Relaxed crystal structures

Be2GaPN4 (I-42m), relaxed in r2SCAN:
{"group": "I-42m", "cell": {"a": 4.15, "c": 7.952}, "sites": [["Ga", "2a", 0, 0, 0], ["Be", "4d", 0, 0.5, 0.25], ["P", "2b", 0, 0, 0.5], ["N", "8i", 0.2225, 0.2225, 0.3722]]}

Be2GaPN4 (P2), no spin, relaxed in r2SCAN:
{"group": "P2", "cell": {"a": 4.137, "b": 8.068, "c": 4.191, "beta": 90.14}, "sites": [["Be", "1a", 0, 0, 0], ["Be", "1a", 0, 0.4776, 0], ["Be", "1c", 0.5, 0.2206, 0], ["Be", "1d", 0.5, 0.0033, 0.5], ["Ga", "1b", 0, 0.218, 0.5], ["Ga", "1c", 0.5, 0.7506, 0], ["P", "1b", 0, 0.7413, 0.5], ["P", "1d", 0.5, 0.4776, 0.5], ["N", "2e", 0.2152, 0.8548, 0.2723], ["N", "2e", 0.2406, 0.6068, 0.7161], ["N", "2e", 0.2702, 0.1012, 0.7728], ["N", "2e", 0.2773, 0.3803, 0.2473]]}

Be2GaVN4 (I-42m), relaxed in r2SCAN:
{"group": "I-42m", "cell": {"a": 4.247, "c": 8.261}, "sites": [["Ga", "2a", 0, 0, 0], ["Be", "4d", 0, 0.5, 0.25], ["V", "2b", 0, 0, 0.5], ["N", "8i", 0.2375, 0.2375, 0.3662]]}

GaSi2C4P (I-42m), relaxed in r2SCAN:
{"group": "I-42m", "cell": {"a": 4.407, "c": 8.63}, "sites": [["Ga", "2a", 0, 0, 0], ["Si", "4d", 0, 0.5, 0.25], ["P", "2b", 0, 0, 0.5], ["C", "8i", 0.2274, 0.2274, 0.3729]]}

BeGa2SiN4 (I-42m), relaxed in r2SCAN:
{"group": "I-42m", "cell": {"a": 4.276, "c": 8.583}, "sites": [["Be", "2a", 0, 0, 0], ["Ga", "4d", 0, 0.5, 0.25], ["Si", "2b", 0, 0, 0.5], ["N", "8i", 0.2444, 0.2444, 0.3886]]}

Be2GaPN4 (Pc), relaxed in r2SCAN:
{"group": "Pn", "cell": {"a": 5.784, "b": 5.035, "c": 4.73, "beta": 90.14}, "sites": [["Ga", "2a", 0, 0.1627, 0], ["Be", "2a", 0.0016, 0.8181, 0.5009], ["P", "2a", 0.2508, 0.335, 0.5021], ["Be", "2a", 0.7511, 0.3459, 0.5022], ["N", "2a", 0.0148, 0.1663, 0.4088], ["N", "2a", 0.9887, 0.803, 0.8738], ["N", "2a", 0.2657, 0.3371, 0.8515], ["N", "2a", 0.7359, 0.3611, 0.875]]}

Be2GaPN4 (I-4), no spin, relaxed in r2SCAN:
{"group": "I-4", "cell": {"a": 4.097, "c": 8.195}, "sites": [["Be", "2a", 0, 0, 0], ["P", "2b", 0, 0, 0.5], ["Be", "2c", 0, 0.5, 0.25], ["Ga", "2d", 0, 0.5, 0.75], ["N", "8g", 0.2194, 0.2521, 0.3853]]}

Be2GaPN4 (Pmn21), relaxed in r2SCAN:
{"group": "Pmn2_1", "cell": {"a": 5.843, "b": 4.969, "c": 4.724}, "sites": [["Ga", "2a", 0, 0.166, 0], ["P", "2a", 0, 0.8188, 0.5028], ["Be", "4b", 0.2507, 0.3334, 0.501], ["N", "2a", 0, 0.1415, 0.4098], ["N", "2a", 0, 0.8028, 0.8528], ["N", "4b", 0.2754, 0.3392, 0.8734]]}
